Relaxed structures from a DFT study of interstitial F in amorphous Ga-Zn oxide (Ga:Zn = 1:1)

They can include metastable forms and reference structures, such as a clean host or a free molecule. Learned potentials proposed many of the starting structures, and made any amorphous part.

A periodic cell (FGa36O90Zn36, charge -1), relaxed in r2SCAN:
163
Lattice="12.7133 0 0 0 12.7133 0 0 0 12.7133" pbc="T T T"
Zn 3.684 8.926 0.05
Zn 2.703 12.198 0.09
O 2.977 1.525 0.268
Ga 6.94 9.245 0.293
O 9.624 3.588 0.442
Ga 4.487 6.002 0.39
O 8.052 10.709 0.472
O 5.25 9.824 0.602
O 12.577 9.112 0.719
O 2.994 4.996 0.844
O 0.397 6.466 0.842
Ga 1.425 2.359 0.864
O 5.838 12.572 0.925
Zn 5 1.751 0.989
Ga 7.731 12.448 1.035
O 7.033 2.474 1.122
Zn 12.42 12.324 1.104
O 10.798 11.313 1.372
O 0.09 1.358 1.571
Ga 6.31 4.078 1.621
O 7.535 8.082 1.576
O 2.997 8.111 1.679
Zn 1.17 7.94 1.846
Zn 9.388 8.265 1.772
O 3.2 11.4 1.837
Zn 9.51 4.844 1.876
Ga 5.017 11.139 1.881
O 5.165 6.355 2.14
O 10.316 6.586 2.123
O 4.791 3.272 2.345
Ga 11.818 9.858 2.311
O 1.704 3.19 2.479
O 8.357 0.001 2.706
O 7.566 4.858 2.747
O 0.273 11.201 2.691
Ga 3.18 4.2 2.778
Zn 6.979 6.75 2.789
Ga 3.845 7.288 3.059
O 10.1 9.519 3.117
Zn 9.939 11.714 3.173
O 12.597 8.302 3.311
O 6.078 10.783 3.316
Ga 1.975 11.345 3.283
F 5.124 0.683 3.361
Zn 0.784 1.648 3.453
O 9.896 3.86 3.509
Ga 11.475 6.807 3.524
O 2.853 5.848 3.643
O 12.502 5.314 3.762
Zn 6.945 12.414 3.938
O 1.992 0.286 4.042
Ga 8.202 3.684 4.248
O 2.05 9.746 4.249
O 4.553 8.409 4.303
Zn 6.345 9.206 4.349
Ga 5.033 2.228 4.404
Ga 11.473 3.958 4.418
O 6.829 2.491 4.52
O 7.598 7.639 4.499
O 3.603 3.341 4.572
O 12.264 2.364 4.747
Zn 1.38 5.685 4.842
Zn 9.499 8.585 4.755
O 10.58 12.222 4.887
O 10.77 7.205 5.179
Zn 0.48 8.95 5.152
Ga 3.522 9.607 5.301
Zn 10.808 1.254 5.535
Zn 2.892 0.37 5.704
O 9.171 2.451 5.714
O 8.126 4.884 5.717
O 3.744 11.328 5.783
O 7.172 12.382 5.863
O 4.744 1.235 6.046
Ga 7.451 6.57 6.019
O 0.914 7.179 6.114
Zn 7.497 1.56 6.218
O 11.181 4.53 6.232
O 9.486 9.764 6.23
Ga 2.896 3.387 6.26
O 1.422 4.436 6.284
O 6.216 9.669 6.274
Zn 11.076 11.001 6.279
Zn 5.375 11.914 6.542
O 0.012 10.065 6.622
Zn 7.945 10.818 6.65
O 2.003 1.801 6.749
Ga 9.505 3.962 6.733
Zn 11.719 6.389 6.663
O 5.67 6.65 6.781
Zn 0.129 3.101 6.893
O 3.484 8.573 6.898
O 11.355 1.953 7.346
Ga 5.327 8.46 7.318
O 4.303 3.832 7.409
O 8.34 7.047 7.516
Ga 2.154 7.399 7.461
Zn 5.063 2.048 7.858
Zn 9.121 8.714 7.918
O 6.948 2.178 7.96
Ga 4.871 5.458 7.996
O 10.867 11.871 8.105
Zn 0.99 10.431 8.209
O 3.124 6.102 8.448
O 9.03 4.109 8.476
O 8.122 10.32 8.533
O 5.161 11.397 8.452
Zn 2.048 1.452 8.602
O 11.74 6.295 8.641
Ga 10.89 0.899 8.726
O 1.276 8.34 8.788
O 2.004 11.979 8.798
Zn 7.867 5.746 8.9
O 1.146 3.537 8.958
O 10.696 8.927 9.024
O 5.623 8.735 9.106
O 3.96 1.229 9.206
Ga 8.17 2.626 9.224
Ga 12.215 7.941 9.313
Ga 6.501 10.405 9.332
Ga 3.75 12.056 9.404
O 9.152 1.058 9.467
O 5.994 5.56 9.48
Ga 10.903 10.684 9.484
Ga 2.421 4.715 9.601
Ga 10.762 5.381 9.99
O 12.683 10.625 10.05
O 12.052 1.058 10.113
O 9.147 6.239 10.181
O 11.246 3.629 10.336
Ga 0.177 2.734 10.37
O 3.754 3.806 10.496
Zn 5.751 7.367 10.516
Zn 0.738 12.461 10.485
O 1.734 1.552 10.606
O 6.924 11.712 10.612
Zn 2.114 7.669 10.671
Ga 8.595 12.474 10.697
O 7.615 3.213 10.854
O 1.697 5.829 10.888
O 9.951 11.278 10.914
Ga 3.515 1.994 11.035
Zn 5.728 3.877 11.018
O 12.63 8.147 11.086
O 3.853 11.984 11.233
Zn 8.913 7.633 11.348
O 7.18 8.418 11.376
O 2.335 9.339 11.511
Zn 5.62 12.671 11.616
O 5.253 1.896 11.682
O 11.239 5.846 11.759
O 4.273 7.231 11.767
Ga 0.595 9.877 11.77
O 8.474 0.707 12.315
O 0.579 3.549 12.315
Zn 11.253 3.98 12.322
O 0.862 11.69 12.334
Ga 8.249 2.575 12.484
Ga 1.408 5.266 12.633
Ga 11.767 7.404 12.586
O 10.109 8.432 12.602
Zn 9.905 10.426 12.642
O 5.907 4.891 12.707

A periodic cell (FGa36O90Zn36, charge -1), relaxed in HSE06:
163
Lattice="12.7133 0 0 0 12.7133 0 0 0 12.7133" pbc="T T T"
O 5.917 4.883 0.013
Zn 3.692 8.894 0.056
Zn 2.701 12.208 0.093
O 2.977 1.531 0.28
Ga 6.941 9.232 0.301
O 9.629 3.584 0.435
Ga 4.5 5.992 0.402
O 8.047 10.7 0.458
O 5.253 9.824 0.587
O 12.579 9.119 0.701
O 0.403 6.478 0.828
Ga 1.426 2.364 0.862
O 2.998 5.003 0.854
O 5.843 12.562 0.929
Zn 5.001 1.745 0.994
Ga 7.732 12.433 1.03
O 7.038 2.47 1.122
Zn 12.42 12.323 1.098
O 10.801 11.306 1.365
O 0.093 1.359 1.56
Ga 6.314 4.064 1.631
O 7.535 8.092 1.598
O 2.999 8.121 1.703
Zn 1.171 7.948 1.832
Zn 9.392 8.247 1.773
O 3.203 11.407 1.842
Zn 9.502 4.822 1.888
Ga 5.012 11.125 1.87
O 5.166 6.359 2.149
O 10.294 6.567 2.159
O 4.79 3.274 2.343
Ga 11.821 9.855 2.297
O 1.711 3.185 2.478
O 0.282 11.189 2.668
O 8.348 12.687 2.701
Ga 3.184 4.195 2.777
O 7.561 4.85 2.753
Zn 6.981 6.743 2.792
Ga 3.842 7.279 3.066
O 10.114 9.508 3.109
Zn 9.941 11.704 3.165
O 12.6 8.303 3.298
O 6.057 10.766 3.31
Ga 1.972 11.342 3.28
F 5.121 0.692 3.373
Zn 0.778 1.646 3.44
O 9.88 3.829 3.511
Ga 11.478 6.817 3.526
O 2.858 5.837 3.644
O 12.488 5.316 3.764
Zn 6.929 12.39 3.925
O 1.967 0.275 4.048
Ga 8.189 3.688 4.26
O 4.534 8.399 4.317
O 2.049 9.757 4.26
Ga 5.027 2.227 4.423
Ga 11.452 3.967 4.411
Zn 6.323 9.193 4.357
O 6.812 2.51 4.536
O 7.594 7.637 4.508
O 3.606 3.342 4.576
O 12.251 2.373 4.736
Zn 1.377 5.674 4.834
Zn 9.507 8.583 4.757
O 10.598 12.219 4.872
O 10.803 7.229 5.185
Zn 0.483 8.942 5.154
Ga 3.517 9.607 5.308
Zn 10.776 1.256 5.511
Zn 2.875 0.364 5.704
O 9.15 2.45 5.713
O 8.122 4.89 5.72
O 3.733 11.324 5.791
O 7.155 12.38 5.849
Ga 7.446 6.573 6.024
O 4.725 1.24 6.055
O 0.934 7.171 6.115
Zn 7.479 1.556 6.218
O 11.155 4.531 6.213
O 9.475 9.776 6.218
Ga 2.9 3.396 6.262
O 1.412 4.415 6.267
O 6.202 9.671 6.278
Zn 11.071 11.005 6.281
Zn 5.36 11.923 6.543
O 0.015 10.073 6.615
Zn 7.928 10.817 6.643
O 1.998 1.81 6.749
Ga 9.496 3.954 6.729
Zn 11.737 6.367 6.659
Zn 0.142 3.014 6.779
O 5.669 6.66 6.787
O 3.486 8.577 6.905
O 11.339 1.944 7.323
Ga 5.325 8.465 7.329
O 4.306 3.846 7.404
O 8.33 7.06 7.515
Ga 2.162 7.401 7.463
Zn 5.057 2.062 7.863
Zn 9.117 8.731 7.909
O 6.943 2.134 7.977
Ga 4.877 5.468 7.998
O 10.868 11.878 8.109
Zn 0.988 10.457 8.198
O 3.129 6.101 8.448
O 9.003 4.085 8.461
O 8.105 10.329 8.523
O 5.149 11.424 8.457
Zn 2.05 1.502 8.619
O 11.75 6.314 8.642
Ga 10.892 0.907 8.715
O 1.277 8.343 8.78
O 2 12.001 8.798
Zn 7.888 5.743 8.897
O 1.199 3.53 8.985
O 10.703 8.947 9.003
O 5.621 8.758 9.113
O 3.95 1.249 9.214
Ga 8.163 2.611 9.226
Ga 12.214 7.966 9.294
Ga 6.489 10.433 9.317
Ga 3.738 12.082 9.406
O 9.165 1.06 9.477
O 6.004 5.576 9.469
Ga 10.908 10.694 9.484
Ga 2.447 4.723 9.624
Ga 10.797 5.402 9.998
O 12.685 10.63 10.046
O 12.074 1.08 10.076
O 9.172 6.23 10.173
O 11.277 3.652 10.334
Ga 0.196 2.748 10.369
O 3.774 3.807 10.513
Zn 5.752 7.375 10.517
Zn 0.741 12.473 10.479
O 1.736 1.559 10.639
O 6.928 11.724 10.602
Zn 2.082 7.684 10.652
Ga 8.599 12.475 10.698
O 7.617 3.19 10.859
O 1.719 5.834 10.902
O 9.951 11.277 10.909
Zn 5.738 3.863 11.045
Ga 3.515 1.999 11.05
O 12.63 8.16 11.067
O 3.848 11.995 11.228
Zn 8.914 7.59 11.376
O 7.189 8.375 11.409
O 2.334 9.329 11.527
Zn 5.617 12.661 11.622
O 5.249 1.886 11.693
O 11.243 5.858 11.767
O 4.293 7.218 11.788
Ga 0.606 9.889 11.764
O 8.477 0.699 12.319
O 0.588 3.562 12.327
Zn 11.256 3.987 12.316
O 0.863 11.696 12.323
Ga 8.257 2.565 12.489
Ga 1.418 5.271 12.64
Ga 11.784 7.418 12.569
O 10.116 8.42 12.61
Zn 9.899 10.418 12.637
